Relaxed crystal structures

Mn3In2O8 (C2/m), relaxed in r2SCAN+U:
{"group": "C2/m", "cell": {"a": 10.216, "b": 5.831, "c": 5.3, "beta": 97.63}, "sites": [["Mn", "2c", 0, 0, 0.5], ["Mn", "4g", 0, 0.2516, 0], ["In", "4i", 0.7082, 0, 0.6015], ["O", "8j", 0.1193, 0.2201, 0.3892], ["O", "4i", 0.0874, 0, 0.8435], ["O", "4i", 0.6044, 0, 0.9036]]}

Mn2InO4 (R3m), relaxed in r2SCAN+U:
{"group": "R3m", "cell": {"a": 3.404, "c": 25.53}, "sites": [["In", "3a", 0, 0, 0], ["Mn", "3a", 0, 0, 0.7809], ["Mn", "3a", 0, 0, 0.212], ["O", "3a", 0, 0, 0.7057], ["O", "3a", 0, 0, 0.1154], ["O", "3a", 0, 0, 0.8561], ["O", "3a", 0, 0, 0.2927]]}

Mn3InO5 (R3m), relaxed in r2SCAN+U:
{"group": "R3m", "cell": {"a": 3.4, "c": 33.708}, "sites": [["In", "3a", 0, 0, 0], ["Mn", "3a", 0, 0, 0.1664], ["Mn", "3a", 0, 0, 0.4251], ["Mn", "3a", 0, 0, 0.5745], ["O", "3a", 0, 0, 0.3642], ["O", "3a", 0, 0, 0.1094], ["O", "3a", 0, 0, 0.4994], ["O", "3a", 0, 0, 0.2233], ["O", "3a", 0, 0, 0.6356]]}

Mn3O4 (R-3m), relaxed in r2SCAN+U:
{"group": "R-3m", "cell": {"a": 3.41, "c": 23.976}, "sites": [["Mn", "3a", 0, 0, 0], ["Mn", "6c", 0, 0, 0.2152], ["O", "6c", 0, 0, 0.1305], ["O", "6c", 0, 0, 0.29]]}

MnInO3 (Cc), relaxed in r2SCAN+U:
{"group": "Cc", "cell": {"a": 9.231, "b": 5.28, "c": 5.742, "beta": 125.34}, "sites": [["Mn", "4a", 0, 0.2486, 0], ["In", "4a", 0.2105, 0.2479, 0.6329], ["O", "4a", 0.076, 0.0337, 0.768], ["O", "4a", 0.2515, 0.3752, 0.2889], ["O", "4a", 0.454, 0.0626, 0.8044]]}
